Relaxed crystal structures

CaTiO3 (I4/mcm), relaxed in r2SCANh:
{"group": "I4/mcm", "cell": {"a": 5.35, "c": 7.755}, "sites": [["Ca", "4b", 0, 0.5, 0.25], ["Ti", "4c", 0, 0, 0], ["O", "4a", 0, 0, 0.25], ["O", "8h", 0.1924, 0.6924, 0]]}

Ca16AuTi15O48 (P-1), relaxed in r2SCANh:
{"group": "P-1", "cell": {"a": 10.723, "b": 10.92, "c": 10.779, "alpha": 59.68, "beta": 60.42, "gamma": 90.36}, "sites": [["Au", "1a", 0, 0, 0], ["Ti", "1d", 0.5, 0, 0], ["Ti", "1c", 0, 0.5, 0], ["Ti", "1e", 0.5, 0.5, 0], ["Ti", "1b", 0, 0, 0.5], ["Ti", "1f", 0.5, 0, 0.5], ["Ti", "1g", 0, 0.5, 0.5], ["Ti", "1h", 0.5, 0.5, 0.5], ["Ti", "2i", 0.2503, 0.2523, 0.0002], ["Ti", "2i", 0.2517, 0.7479, -0.0013], ["Ti", "2i", 0.2524, 0.2514, 0.4976], ["Ti", "2i", 0.2503, 0.7485, 0.4996], ["Ca", "2i", 0.8702, 0.1472, 0.2549], ["Ca", "2i", 0.3687, 0.1452, 0.2503], ["Ca", "2i", 0.8732, 0.6457, 0.2492], ["Ca", "2i", 0.3711, 0.6458, 0.2493], ["Ca", "2i", 0.1348, 0.897, 0.2486], ["Ca", "2i", 0.6266, 0.899, 0.2519], ["Ca", "2i", 0.1285, 0.3953, 0.2508], ["Ca", "2i", 0.6289, 0.3941, 0.2519], ["O", "2i", 0.9208, 0.859, 0.2523], ["O", "2i", 0.4114, 0.866, 0.2502], ["O", "2i", 0.9112, 0.3673, 0.2505], ["O", "2i", 0.4128, 0.3647, 0.2515], ["O", "2i", 0.088, 0.1144, 0.2496], ["O", "2i", 0.5812, 0.1191, 0.2526], ["O", "2i", 0.0891, 0.6132, 0.2503], ["O", "2i", 0.5874, 0.6134, 0.2499], ["O", "2i", 0.8251, 0.8731, 0.0481], ["O", "2i", 0.3367, 0.8742, 0.0383], ["O", "2i", 0.8327, 0.382, 0.0377], ["O", "2i", 0.3335, 0.3739, 0.041], ["O", "2i", 0.8647, 0.1356, 0.0508], ["O", "2i", 0.3757, 0.1254, 0.0384], ["O", "2i", 0.8788, 0.629, 0.0361], ["O", "2i", 0.378, 0.6223, 0.0405], ["O", "2i", 0.6246, 0.6654, 0.4596], ["O", "2i", 0.1253, 0.6642, 0.4599], ["O", "2i", 0.6248, 0.1639, 0.4617], ["O", "2i", 0.1272, 0.164, 0.4587], ["O", "2i", 0.6666, 0.9157, 0.4549], ["O", "2i", 0.1628, 0.9125, 0.4626], ["O", "2i", 0.6643, 0.4144, 0.4618], ["O", "2i", 0.1647, 0.4137, 0.4613]]}

Ca16HgTi15O48 (P-1), relaxed in r2SCANh:
{"group": "P-1", "cell": {"a": 10.744, "b": 10.965, "c": 10.781, "alpha": 59.68, "beta": 60.61, "gamma": 90.67}, "sites": [["Hg", "1a", 0, 0, 0], ["Ti", "1d", 0.5, 0, 0], ["Ti", "1c", 0, 0.5, 0], ["Ti", "1e", 0.5, 0.5, 0], ["Ti", "1b", 0, 0, 0.5], ["Ti", "1f", 0.5, 0, 0.5], ["Ti", "1g", 0, 0.5, 0.5], ["Ti", "1h", 0.5, 0.5, 0.5], ["Ti", "2i", 0.2501, 0.2545, 0.0008], ["Ti", "2i", 0.2521, 0.7471, -0.0036], ["Ti", "2i", 0.2553, 0.2522, 0.4952], ["Ti", "2i", 0.2506, 0.7483, 0.4992], ["Ca", "2i", 0.8702, 0.1483, 0.2568], ["Ca", "2i", 0.3678, 0.1454, 0.2493], ["Ca", "2i", 0.8743, 0.6428, 0.2514], ["Ca", "2i", 0.3712, 0.6466, 0.2483], ["Ca", "2i", 0.1385, 0.8977, 0.2472], ["Ca", "2i", 0.6248, 0.902, 0.2521], ["Ca", "2i", 0.128, 0.3957, 0.2514], ["Ca", "2i", 0.6288, 0.3928, 0.2536], ["O", "2i", 0.9259, 0.8548, 0.2514], ["O", "2i", 0.4101, 0.8667, 0.2505], ["O", "2i", 0.9096, 0.3682, 0.2509], ["O", "2i", 0.4131, 0.3636, 0.2529], ["O", "2i", 0.0881, 0.1131, 0.2495], ["O", "2i", 0.5759, 0.1211, 0.2554], ["O", "2i", 0.0907, 0.6112, 0.2509], ["O", "2i", 0.5882, 0.612, 0.2496], ["O", "2i", 0.8213, 0.8743, 0.0512], ["O", "2i", 0.3389, 0.8736, 0.0373], ["O", "2i", 0.8309, 0.3895, 0.0349], ["O", "2i", 0.3314, 0.3729, 0.0426], ["O", "2i", 0.8562, 0.1425, 0.057], ["O", "2i", 0.3748, 0.1256, 0.037], ["O", "2i", 0.8823, 0.6331, 0.0335], ["O", "2i", 0.3813, 0.6198, 0.0412], ["O", "2i", 0.625, 0.666, 0.4585], ["O", "2i", 0.1259, 0.6638, 0.4599], ["O", "2i", 0.625, 0.1634, 0.4622], ["O", "2i", 0.1287, 0.1634, 0.4581], ["O", "2i", 0.6685, 0.9167, 0.4503], ["O", "2i", 0.1615, 0.9111, 0.4639], ["O", "2i", 0.6632, 0.4134, 0.4635], ["O", "2i", 0.1641, 0.4121, 0.4636]]}

Ca16CuTi15O48 (P-1), relaxed in r2SCANh:
{"group": "P-1", "cell": {"a": 10.691, "b": 10.868, "c": 10.755, "alpha": 59.66, "beta": 60.36, "gamma": 90.24}, "sites": [["Cu", "1a", 0, 0, 0], ["Ti", "1d", 0.5, 0, 0], ["Ti", "1c", 0, 0.5, 0], ["Ti", "1e", 0.5, 0.5, 0], ["Ti", "1b", 0, 0, 0.5], ["Ti", "1f", 0.5, 0, 0.5], ["Ti", "1g", 0, 0.5, 0.5], ["Ti", "1h", 0.5, 0.5, 0.5], ["Ti", "2i", 0.2484, 0.2508, 0.002], ["Ti", "2i", 0.2487, 0.75, -0.0001], ["Ti", "2i", 0.2521, 0.2492, 0.4993], ["Ti", "2i", 0.2504, 0.7499, 0.4993], ["Ca", "2i", 0.8716, 0.1451, 0.2494], ["Ca", "2i", 0.3717, 0.1435, 0.2493], ["Ca", "2i", 0.8744, 0.6525, 0.2447], ["Ca", "2i", 0.37, 0.645, 0.2515], ["Ca", "2i", 0.1291, 0.8966, 0.2457], ["Ca", "2i", 0.6338, 0.8981, 0.2471], ["Ca", "2i", 0.1279, 0.3943, 0.2517], ["Ca", "2i", 0.63, 0.3949, 0.2516], ["O", "2i", 0.9154, 0.8697, 0.2434], ["O", "2i", 0.4145, 0.8669, 0.2498], ["O", "2i", 0.9125, 0.3654, 0.2501], ["O", "2i", 0.4124, 0.3641, 0.2516], ["O", "2i", 0.0871, 0.1163, 0.2501], ["O", "2i", 0.586, 0.1168, 0.2503], ["O", "2i", 0.0882, 0.6123, 0.251], ["O", "2i", 0.5898, 0.6189, 0.2486], ["O", "2i", 0.8385, 0.8798, 0.0392], ["O", "2i", 0.3369, 0.8718, 0.0412], ["O", "2i", 0.834, 0.3773, 0.0393], ["O", "2i", 0.3338, 0.3737, 0.0398], ["O", "2i", 0.8731, 0.13, 0.0393], ["O", "2i", 0.372, 0.1231, 0.0397], ["O", "2i", 0.8766, 0.6264, 0.0388], ["O", "2i", 0.3768, 0.6227, 0.0406], ["O", "2i", 0.6219, 0.6643, 0.4634], ["O", "2i", 0.126, 0.6658, 0.4578], ["O", "2i", 0.625, 0.1645, 0.4604], ["O", "2i", 0.1248, 0.1635, 0.4622], ["O", "2i", 0.6652, 0.9155, 0.459], ["O", "2i", 0.1642, 0.9142, 0.4604], ["O", "2i", 0.6662, 0.4163, 0.4597], ["O", "2i", 0.1628, 0.4104, 0.4662]]}

Ca16Ti15TeO48 (P1), relaxed in r2SCANh:
{"group": "P1", "cell": {"a": 10.753, "b": 10.948, "c": 10.823, "alpha": 59.71, "beta": 60.26, "gamma": 89.98}, "sites": [["Te", "1a", 0.0025, 0.9961, 0.9943], ["Ti", "1a", 0.4942, -0.0001, 0.0015], ["Ti", "1a", -0.0054, 0.4998, 0], ["Ti", "1a", 0.4996, 0.4979, -0.0063], ["Ti", "1a", -0.0032, -0.0056, 0.5033], ["Ti", "1a", 0.4971, 0.0033, 0.4935], ["Ti", "1a", -0.0056, 0.5024, 0.4986], ["Ti", "1a", 0.4977, 0.4959, 0.5063], ["Ti", "1a", 0.2473, 0.2504, -0.0014], ["Ti", "1a", 0.7431, 0.7442, 0.0006], ["Ti", "1a", 0.2571, 0.7461, 0.994], ["Ti", "1a", 0.7517, 0.2495, -0.005], ["Ti", "1a", 0.2506, 0.2575, 0.4899], ["Ti", "1a", 0.748, 0.7514, 0.4956], ["Ti", "1a", 0.2485, 0.7467, 0.5004], ["Ti", "1a", 0.75, 0.2506, 0.4993], ["Ca", "1a", 0.8674, 0.149, 0.2561], ["Ca", "1a", 0.131, 0.8531, 0.7413], ["Ca", "1a", 0.3661, 0.1482, 0.2504], ["Ca", "1a", 0.631, 0.8552, 0.7467], ["Ca", "1a", 0.8675, 0.6345, 0.2547], ["Ca", "1a", 0.1329, 0.3613, 0.7428], ["Ca", "1a", 0.3715, 0.6434, 0.2511], ["Ca", "1a", 0.626, 0.3503, 0.7553], ["Ca", "1a", 0.1351, 0.8937, 0.2546], ["Ca", "1a", 0.8616, 0.1025, 0.7474], ["Ca", "1a", 0.6204, 0.8959, 0.2534], ["Ca", "1a", 0.3839, 0.1054, 0.7365], ["Ca", "1a", 0.1268, 0.3966, 0.25], ["Ca", "1a", 0.8687, 0.6015, 0.751], ["Ca", "1a", 0.6261, 0.3935, 0.2521], ["Ca", "1a", 0.3698, 0.6072, 0.7498], ["O", "1a", 0.9181, 0.8348, 0.2748], ["O", "1a", 0.0772, 0.1375, 0.7463], ["O", "1a", 0.408, 0.864, 0.2504], ["O", "1a", 0.5923, 0.1337, 0.7494], ["O", "1a", 0.9102, 0.3697, 0.2507], ["O", "1a", 0.0893, 0.6332, 0.7493], ["O", "1a", 0.4125, 0.368, 0.2518], ["O", "1a", 0.5846, 0.6349, 0.7535], ["O", "1a", 0.0884, 0.1129, 0.2462], ["O", "1a", 0.9139, 0.8889, 0.7477], ["O", "1a", 0.5774, 0.1174, 0.256], ["O", "1a", 0.4137, 0.8801, 0.7513], ["O", "1a", 0.0863, 0.6158, 0.2533], ["O", "1a", 0.9124, 0.3815, 0.7545], ["O", "1a", 0.5909, 0.6157, 0.2474], ["O", "1a", 0.4216, 0.4003, 0.7434], ["O", "1a", 0.8289, 0.8745, 0.0453], ["O", "1a", 0.2048, 0.1502, 0.9261], ["O", "1a", 0.335, 0.8802, 0.0353], ["O", "1a", 0.6646, 0.1242, 0.9629], ["O", "1a", 0.8336, 0.3819, 0.0393], ["O", "1a", 0.1656, 0.6224, 0.9644], ["O", "1a", 0.3353, 0.3783, 0.0417], ["O", "1a", 0.6666, 0.6277, 0.9586], ["O", "1a", 0.8559, 0.1292, 0.0603], ["O", "1a", 0.1265, 0.8727, 0.947], ["O", "1a", 0.3827, 0.1293, 0.0376], ["O", "1a", 0.6244, 0.8744, 0.9611], ["O", "1a", 0.8795, 0.6299, 0.0337], ["O", "1a", 0.123, 0.3747, 0.9619], ["O", "1a", 0.3747, 0.6271, 0.0417], ["O", "1a", 0.6215, 0.3777, 0.9624], ["O", "1a", 0.6284, 0.6682, 0.4553], ["O", "1a", 0.375, 0.3379, 0.5407], ["O", "1a", 0.1226, 0.6619, 0.4656], ["O", "1a", 0.8765, 0.3366, 0.5375], ["O", "1a", 0.6248, 0.1632, 0.4629], ["O", "1a", 0.3753, 0.8363, 0.5381], ["O", "1a", 0.13, 0.1671, 0.4542], ["O", "1a", 0.8732, 0.8357, 0.5453], ["O", "1a", 0.6672, 0.915, 0.4562], ["O", "1a", 0.335, 0.0853, 0.5439], ["O", "1a", 0.1641, 0.9135, 0.4617], ["O", "1a", 0.8384, 0.089, 0.5346], ["O", "1a", 0.6615, 0.4111, 0.465], ["O", "1a", 0.3376, 0.5887, 0.5357], ["O", "1a", 0.1657, 0.4145, 0.4612], ["O", "1a", 0.8294, 0.5737, 0.5565]]}

Ca16Ti15TeO48 (P1), relaxed in r2SCANh:
{"group": "P1", "cell": {"a": 12.079, "b": 10.951, "c": 9.391, "alpha": 54.43, "beta": 74.63, "gamma": 63.12}, "sites": [["Te", "1a", 0.992, 0.0017, 0.0057], ["Ti", "1a", -0.0014, 0.4977, 0.0069], ["Ti", "1a", 0.496, 0.2524, 0.0022], ["Ti", "1a", 0.4932, 0.7543, 0.0038], ["Ti", "1a", 0.2472, 0.1315, 0.9955], ["Ti", "1a", 0.7426, 0.8759, 0.996], ["Ti", "1a", 0.248, 0.6214, -0.0034], ["Ti", "1a", 0.7418, 0.3807, -0.0014], ["Ti", "1a", 0.9906, 0.2554, 0.5035], ["Ti", "1a", 0.9924, 0.7506, 0.5035], ["Ti", "1a", 0.4972, 0.0017, 0.5007], ["Ti", "1a", 0.4938, 0.5065, 0.4957], ["Ti", "1a", 0.2434, 0.877, 0.5017], ["Ti", "1a", 0.2458, 0.3726, 0.5024], ["Ti", "1a", 0.7453, 0.1287, 0.4994], ["Ti", "1a", 0.746, 0.6246, 0.4956], ["Ca", "1a", 0.9946, 0.1508, 0.257], ["Ca", "1a", 0.0013, 0.847, 0.7465], ["Ca", "1a", 1.0008, 0.6396, 0.2479], ["Ca", "1a", -0.0023, 0.3701, 0.7418], ["Ca", "1a", 0.2576, 0.771, 0.2505], ["Ca", "1a", 0.7285, 0.2386, 0.7465], ["Ca", "1a", 0.7457, 0.019, 0.2609], ["Ca", "1a", 0.2513, 0.9778, 0.7451], ["Ca", "1a", 0.4914, 0.3996, 0.2519], ["Ca", "1a", 0.504, 0.6045, 0.7475], ["Ca", "1a", 0.4941, 0.9006, 0.253], ["Ca", "1a", 0.5023, 0.1031, 0.7494], ["Ca", "1a", 0.2534, 0.2644, 0.2509], ["Ca", "1a", 0.7435, 0.7294, 0.7486], ["Ca", "1a", 0.752, 0.5197, 0.2456], ["Ca", "1a", 0.2473, 0.4838, 0.7439], ["O", "1a", 0.0446, 0.8379, 0.2519], ["O", "1a", 0.9343, 0.1954, 0.7247], ["O", "1a", 0.0393, 0.3491, 0.2466], ["O", "1a", 0.9646, 0.6476, 0.7473], ["O", "1a", 0.5362, 0.097, 0.2522], ["O", "1a", 0.4663, 0.8991, 0.7524], ["O", "1a", 0.5387, 0.5938, 0.2501], ["O", "1a", 0.4678, 0.4008, 0.7492], ["O", "1a", 0.2154, 0.0115, 0.2538], ["O", "1a", 0.7899, 0.9931, 0.7501], ["O", "1a", 0.2193, 0.4986, 0.2525], ["O", "1a", 0.7854, 0.4916, 0.7489], ["O", "1a", 0.7092, 0.2603, 0.2521], ["O", "1a", 0.2909, 0.7365, 0.7505], ["O", "1a", 0.7097, 0.7601, 0.2474], ["O", "1a", 0.2919, 0.2453, 0.7488], ["O", "1a", 0.8498, 0.9428, 0.0571], ["O", "1a", 0.1753, 0.0352, 0.9637], ["O", "1a", 0.8573, 0.4458, 0.0381], ["O", "1a", 0.1527, 0.5376, 0.9617], ["O", "1a", 0.3599, 0.1963, 0.0409], ["O", "1a", 0.6512, 0.7972, 0.9593], ["O", "1a", 0.3558, 0.6985, 0.0389], ["O", "1a", 0.6492, 0.2976, 0.9641], ["O", "1a", 0.8959, 0.1714, 0.058], ["O", "1a", 0.1041, 0.7947, 0.9645], ["O", "1a", 0.8992, 0.6772, 0.033], ["O", "1a", 0.1053, 0.3169, 0.9603], ["O", "1a", 0.4016, 0.4238, 0.038], ["O", "1a", 0.6069, 0.5691, 0.9617], ["O", "1a", 0.4074, 0.9229, 0.0419], ["O", "1a", 0.6069, 0.0692, 0.9596], ["O", "1a", 0.8571, 0.7351, 0.4615], ["O", "1a", 0.1432, 0.263, 0.5458], ["O", "1a", 0.8569, 0.2385, 0.4496], ["O", "1a", 0.1453, 0.7656, 0.5389], ["O", "1a", 0.3562, 0.9848, 0.467], ["O", "1a", 0.6475, 0.0115, 0.54], ["O", "1a", 0.3571, 0.4882, 0.4588], ["O", "1a", 0.6454, 0.5157, 0.5354], ["O", "1a", 0.8965, 0.9632, 0.4618], ["O", "1a", 0.1048, 0.0318, 0.5469], ["O", "1a", 0.8933, 0.4785, 0.4439], ["O", "1a", 0.1082, 0.533, 0.5363], ["O", "1a", 0.397, 0.2117, 0.4679], ["O", "1a", 0.6069, 0.7843, 0.5361], ["O", "1a", 0.3954, 0.7157, 0.4606], ["O", "1a", 0.6066, 0.2812, 0.5401]]}

Ca16Ti15TeO48 (P-1), no spin, relaxed in r2SCANh:
{"group": "P-1", "cell": {"a": 10.74, "b": 10.932, "c": 10.813, "alpha": 59.71, "beta": 60.27, "gamma": 90.03}, "sites": [["Te", "1a", 0, 0, 0], ["Ti", "1d", 0.5, 0, 0], ["Ti", "1c", 0, 0.5, 0], ["Ti", "1e", 0.5, 0.5, 0], ["Ti", "1b", 0, 0, 0.5], ["Ti", "1f", 0.5, 0, 0.5], ["Ti", "1g", 0, 0.5, 0.5], ["Ti", "1h", 0.5, 0.5, 0.5], ["Ti", "2i", 0.251, 0.2523, -0.0005], ["Ti", "2i", 0.2517, 0.7489, -0.0007], ["Ti", "2i", 0.2504, 0.252, 0.4982], ["Ti", "2i", 0.2491, 0.7478, 0.5007], ["Ca", "2i", 0.8678, 0.1482, 0.2574], ["Ca", "2i", 0.3687, 0.147, 0.251], ["Ca", "2i", 0.868, 0.6366, 0.2562], ["Ca", "2i", 0.3734, 0.6459, 0.2467], ["Ca", "2i", 0.1376, 0.8961, 0.2529], ["Ca", "2i", 0.6182, 0.8943, 0.2584], ["Ca", "2i", 0.1305, 0.3974, 0.249], ["Ca", "2i", 0.6277, 0.3937, 0.2502], ["O", "2i", 0.921, 0.8503, 0.2636], ["O", "2i", 0.4078, 0.8647, 0.2504], ["O", "2i", 0.9114, 0.3684, 0.2506], ["O", "2i", 0.4126, 0.3672, 0.2492], ["O", "2i", 0.0875, 0.1131, 0.2492], ["O", "2i", 0.5828, 0.1178, 0.253], ["O", "2i", 0.0881, 0.6175, 0.2485], ["O", "2i", 0.5851, 0.6089, 0.2521], ["O", "2i", 0.8144, 0.8652, 0.0553], ["O", "2i", 0.3356, 0.878, 0.0352], ["O", "2i", 0.8343, 0.3792, 0.0384], ["O", "2i", 0.3356, 0.3754, 0.04], ["O", "2i", 0.8669, 0.1297, 0.0543], ["O", "2i", 0.3792, 0.1273, 0.0384], ["O", "2i", 0.8776, 0.6274, 0.0365], ["O", "2i", 0.3764, 0.6249, 0.0381], ["O", "2i", 0.6277, 0.6652, 0.4573], ["O", "2i", 0.1232, 0.6623, 0.4639], ["O", "2i", 0.6247, 0.1637, 0.4623], ["O", "2i", 0.1278, 0.165, 0.4552], ["O", "2i", 0.6658, 0.9141, 0.4572], ["O", "2i", 0.1634, 0.9125, 0.463], ["O", "2i", 0.6619, 0.4113, 0.4642], ["O", "2i", 0.1673, 0.4199, 0.4533]]}

Ca16AuTi15O48 (P1), relaxed in r2SCANh:
{"group": "P1", "cell": {"a": 10.752, "b": 10.923, "c": 10.818, "alpha": 59.36, "beta": 59.92, "gamma": 89.45}, "sites": [["Au", "1a", 0.9995, 0.9998, 0], ["Ti", "1a", 0.4932, 0.9975, 0.0012], ["Ti", "1a", 0.9936, 0.4976, 0.0012], ["Ti", "1a", 0.4986, 0.4997, 0.0002], ["Ti", "1a", 0.9942, 0.9943, 0.5027], ["Ti", "1a", 0.4949, 0.9961, 0.5011], ["Ti", "1a", 0.9948, 0.496, 0.501], ["Ti", "1a", 0.4935, 0.4937, 0.5029], ["Ti", "1a", 0.2515, 0.2526, -0.0021], ["Ti", "1a", 0.7438, 0.7473, 0.0026], ["Ti", "1a", 0.2488, 0.7444, -0.0017], ["Ti", "1a", 0.7469, 0.2484, -0.0038], ["Ti", "1a", 0.2464, 0.2508, 0.4973], ["Ti", "1a", 0.742, 0.7464, 0.5009], ["Ti", "1a", 0.2455, 0.748, 0.498], ["Ti", "1a", 0.7461, 0.2513, 0.4977], ["Ca", "1a", 0.8693, 0.1451, 0.2547], ["Ca", "1a", 0.128, 0.8541, 0.7452], ["Ca", "1a", 0.3683, 0.1453, 0.2517], ["Ca", "1a", 0.63, 0.8544, 0.7473], ["Ca", "1a", 0.8701, 0.6464, 0.2466], ["Ca", "1a", 0.1272, 0.3536, 0.7527], ["Ca", "1a", 0.369, 0.6457, 0.2491], ["Ca", "1a", 0.628, 0.3539, 0.75], ["Ca", "1a", 0.1308, 0.8978, 0.2492], ["Ca", "1a", 0.8642, 0.0993, 0.7506], ["Ca", "1a", 0.6238, 0.8966, 0.2523], ["Ca", "1a", 0.3739, 0.1005, 0.7475], ["Ca", "1a", 0.1263, 0.3922, 0.251], ["Ca", "1a", 0.8706, 0.6042, 0.7485], ["Ca", "1a", 0.6274, 0.3925, 0.2489], ["Ca", "1a", 0.3681, 0.6039, 0.7492], ["O", "1a", 0.9201, 0.8595, 0.2523], ["O", "1a", 0.0786, 0.1404, 0.7481], ["O", "1a", 0.4125, 0.8645, 0.2499], ["O", "1a", 0.5908, 0.1362, 0.7498], ["O", "1a", 0.9134, 0.3663, 0.2504], ["O", "1a", 0.0892, 0.6344, 0.7495], ["O", "1a", 0.4125, 0.3651, 0.2518], ["O", "1a", 0.5869, 0.635, 0.7484], ["O", "1a", 0.0902, 0.1176, 0.2494], ["O", "1a", 0.9114, 0.8829, 0.7505], ["O", "1a", 0.5878, 0.1196, 0.2506], ["O", "1a", 0.4146, 0.8832, 0.7499], ["O", "1a", 0.0887, 0.6166, 0.2497], ["O", "1a", 0.9137, 0.3862, 0.7502], ["O", "1a", 0.5816, 0.607, 0.2529], ["O", "1a", 0.4188, 0.3922, 0.7472], ["O", "1a", 0.8111, 0.8613, 0.0538], ["O", "1a", 0.1891, 0.1361, 0.9483], ["O", "1a", 0.3351, 0.8798, 0.0372], ["O", "1a", 0.6691, 0.1234, 0.9628], ["O", "1a", 0.8384, 0.3753, 0.0391], ["O", "1a", 0.1662, 0.6263, 0.9609], ["O", "1a", 0.3378, 0.3769, 0.0411], ["O", "1a", 0.6636, 0.6225, 0.9591], ["O", "1a", 0.8762, 0.1274, 0.0469], ["O", "1a", 0.1255, 0.8736, 0.9522], ["O", "1a", 0.3828, 0.1285, 0.0388], ["O", "1a", 0.6199, 0.8717, 0.9598], ["O", "1a", 0.8745, 0.6228, 0.0391], ["O", "1a", 0.1281, 0.3773, 0.96], ["O", "1a", 0.3754, 0.6261, 0.0393], ["O", "1a", 0.6264, 0.3748, 0.9597], ["O", "1a", 0.6283, 0.6681, 0.4562], ["O", "1a", 0.3737, 0.3331, 0.546], ["O", "1a", 0.1262, 0.666, 0.4605], ["O", "1a", 0.8781, 0.3369, 0.5391], ["O", "1a", 0.6262, 0.1649, 0.4629], ["O", "1a", 0.378, 0.8383, 0.5372], ["O", "1a", 0.1273, 0.1647, 0.4615], ["O", "1a", 0.8772, 0.8376, 0.5381], ["O", "1a", 0.6666, 0.915, 0.4591], ["O", "1a", 0.3357, 0.0856, 0.5424], ["O", "1a", 0.1657, 0.9141, 0.4615], ["O", "1a", 0.8374, 0.0866, 0.5387], ["O", "1a", 0.6663, 0.4151, 0.4607], ["O", "1a", 0.3361, 0.5856, 0.5402], ["O", "1a", 0.1668, 0.4157, 0.4596], ["O", "1a", 0.8355, 0.585, 0.5414]]}

Ca16AuTi15O48 (P1), relaxed in r2SCANh:
{"group": "P1", "cell": {"a": 10.749, "b": 10.958, "c": 9.374, "alpha": 89.68, "beta": 54.85, "gamma": 89.65}, "sites": [["Au", "1a", 0.9827, 0.9884, 0.0008], ["Ti", "1a", 0.4943, 1.001, 0.0051], ["Ti", "1a", 0.9973, 0.4967, -0.002], ["Ti", "1a", 0.4942, 0.4965, 0.0005], ["Ti", "1a", 1.0035, 0.2413, 0.498], ["Ti", "1a", 0.4905, 0.2496, 0.5081], ["Ti", "1a", 0.9967, 0.7474, 0.4979], ["Ti", "1a", 0.494, 0.7451, 0.519], ["Ti", "1a", 0.2503, 0.2471, -0.0028], ["Ti", "1a", 0.7578, 0.7374, 0.9713], ["Ti", "1a", 0.2449, 0.7431, 1.0035], ["Ti", "1a", 0.7461, 0.2456, 0.0012], ["Ti", "1a", 0.2428, 0.9925, 0.5021], ["Ti", "1a", 0.7406, 0.9982, 0.4992], ["Ti", "1a", 0.2468, 0.4991, 0.4952], ["Ti", "1a", 0.7454, 0.4945, 0.5036], ["Ca", "1a", 0.869, 0.273, 0.2529], ["Ca", "1a", 0.1341, 0.7233, 0.7466], ["Ca", "1a", 0.3712, 0.2721, 0.2495], ["Ca", "1a", 0.6272, 0.7276, 0.7483], ["Ca", "1a", 0.8776, 0.7582, 0.2469], ["Ca", "1a", 0.1243, 0.2239, 0.7577], ["Ca", "1a", 0.3653, 0.7726, 0.2485], ["Ca", "1a", 0.6317, 0.229, 0.749], ["Ca", "1a", 0.1254, 0.0199, 0.2418], ["Ca", "1a", 0.8626, 0.9811, 0.7381], ["Ca", "1a", 0.6174, 0.0318, 0.2659], ["Ca", "1a", 0.3702, 0.9761, 0.7536], ["Ca", "1a", 0.1235, 0.5136, 0.2499], ["Ca", "1a", 0.8744, 0.4702, 0.7448], ["Ca", "1a", 0.6314, 0.5146, 0.2481], ["Ca", "1a", 0.3681, 0.4776, 0.7488], ["O", "1a", 0.9023, 0.9746, 0.2639], ["O", "1a", 0.079, 0.013, 0.7344], ["O", "1a", 0.4172, 0.9881, 0.2476], ["O", "1a", 0.5932, 0.0129, 0.7531], ["O", "1a", 0.9095, 0.4971, 0.2489], ["O", "1a", 0.0943, 0.51, 0.7467], ["O", "1a", 0.417, 0.4926, 0.2487], ["O", "1a", 0.5872, 0.5114, 0.7478], ["O", "1a", 0.0902, 0.2451, 0.2475], ["O", "1a", 0.9239, 0.77, 0.749], ["O", "1a", 0.5857, 0.2492, 0.2517], ["O", "1a", 0.4113, 0.7546, 0.7534], ["O", "1a", 0.0919, 0.7365, 0.2518], ["O", "1a", 0.9138, 0.2582, 0.7457], ["O", "1a", 0.5896, 0.7458, 0.2489], ["O", "1a", 0.4215, 0.2683, 0.746], ["O", "1a", 0.713, 0.8359, 0.1698], ["O", "1a", 0.1925, 0.112, 0.95], ["O", "1a", 0.3383, 0.8966, 0.037], ["O", "1a", 0.6691, 0.1043, 0.9646], ["O", "1a", 0.84, 0.3977, 0.0333], ["O", "1a", 0.1697, 0.6007, 0.9649], ["O", "1a", 0.3384, 0.3996, 0.0414], ["O", "1a", 0.6741, 0.6019, 0.9503], ["O", "1a", 0.8673, 0.1547, 0.049], ["O", "1a", 0.1271, 0.8398, 0.9584], ["O", "1a", 0.3851, 0.1483, 0.039], ["O", "1a", 0.634, 0.8519, 0.9501], ["O", "1a", 0.8835, 0.6453, 0.0275], ["O", "1a", 0.1264, 0.3559, 0.96], ["O", "1a", 0.383, 0.647, 0.0369], ["O", "1a", 0.6266, 0.3567, 0.9569], ["O", "1a", 0.6054, 0.9013, 0.4872], ["O", "1a", 0.3761, 0.1088, 0.541], ["O", "1a", 0.1312, 0.8958, 0.4472], ["O", "1a", 0.88, 0.1088, 0.5307], ["O", "1a", 0.6279, 0.3993, 0.4586], ["O", "1a", 0.3842, 0.6095, 0.5305], ["O", "1a", 0.1281, 0.3977, 0.4594], ["O", "1a", 0.878, 0.6082, 0.5424], ["O", "1a", 0.6659, 0.1463, 0.4595], ["O", "1a", 0.3317, 0.8571, 0.544], ["O", "1a", 0.1687, 0.1471, 0.4524], ["O", "1a", 0.8365, 0.8535, 0.5443], ["O", "1a", 0.6651, 0.6514, 0.4634], ["O", "1a", 0.335, 0.3574, 0.5434], ["O", "1a", 0.1668, 0.6463, 0.4641], ["O", "1a", 0.8376, 0.3599, 0.5359]]}
